Relaxed surfaces of SnNiLi2 (F-43m)

Miller indices refer to the conventional cell with roughly a = 6.1 Å. A slab's termination, or an adsorbate's site, needn't be the most stable one. Unless it was free, the lattice is the bulk crystal's, which may come from another functional.

A (111) slab (8 Li, 4 Ni and 4 Sn atoms), relaxed in r2SCAN with the first 6 atoms held:
16
Lattice="4.3316 0 0 -2.1658 3.7513 0 0 0 27.5428" pbc="T T F"
Ni 0 0 11.561
Sn 0 2.501 12.445
Li 2.166 1.25 13.329
Li 0 0 14.213
Ni 0 2.501 15.098
Sn 2.166 1.25 15.982
Li 0 2.501 7.134
Ni 2.166 1.25 8.351
Sn 0 0 8.718
Li 0 2.501 9.773
Li 2.166 1.25 10.756
Li 0 0 16.77
Li 0 2.501 17.744
Ni 2.166 1.25 18.731
Sn 0 0 19.38
Li 0 2.501 20.529

A (110) slab (14 Li, 7 Ni and 7 Sn atoms), relaxed in r2SCAN:
28
Lattice="4.3316 0 0 0 6.1258 0 0 0 27.2748" pbc="T T F"
Li 2.166 4.686 6.936
Li 0 2.939 7.117
Sn 0 0.108 7.155
Ni 2.166 1.366 7.438
Ni 0 4.621 9.225
Sn 2.166 3.125 9.256
Li 0 1.568 9.371
Li 2.166 6.086 9.396
Ni 2.166 1.546 11.479
Li 0 3.091 11.458
Li 2.166 4.571 11.492
Sn 0 6.112 11.471
Li 0 1.538 13.637
Sn 2.166 3.065 13.637
Ni 0 4.585 13.637
Li 2.166 6.122 13.637
Ni 2.166 1.546 15.795
Li 0 3.091 15.817
Li 2.166 4.571 15.782
Sn 0 6.112 15.804
Li 0 1.568 17.904
Li 2.166 6.086 17.878
Sn 2.166 3.125 18.019
Ni 0 4.621 18.05
Ni 2.166 1.366 19.837
Sn 0 0.108 20.12
Li 0 2.939 20.157
Li 2.166 4.686 20.339

A (331) slab (16 Li, 8 Ni and 8 Sn atoms), relaxed in r2SCAN with the first 12 atoms held:
32
Lattice="4.3316 0 0 2.1658 9.4405 0 0 0 25.1715" pbc="T T F"
Sn 4.332 6.956 10.653
Li 2.166 5.466 11.005
Li 4.332 3.975 11.356
Ni 2.166 2.484 11.707
Sn 4.332 0.994 12.059
Li 4.332 8.944 12.41
Li 2.166 7.453 12.761
Ni 4.332 5.962 13.113
Sn 2.166 4.472 13.464
Li 4.332 2.981 13.815
Li 2.166 1.491 14.167
Ni 0 0 14.518
Li 4.332 2.992 7.159
Ni 2.166 1.328 7.833
Sn 4.332 0.055 7.867
Li 4.332 7.921 8.041
Li 2.166 6.326 8.519
Sn 2.166 3.552 9.066
Ni 4.332 4.914 9.179
Li 4.332 2.061 9.628
Li 2.166 0.459 10.039
Ni 2.166 8.418 10.281
Sn 4.332 8.026 14.917
Li 2.166 6.491 15.118
Li 4.332 4.885 15.506
Ni 2.166 3.438 16.007
Sn 4.332 1.98 16.177
Li 2.166 0.614 16.929
Li 2.166 8.316 16.992
Ni 4.332 6.714 17.081
Sn 2.166 5.542 17.588
Li 4.332 3.904 18.127
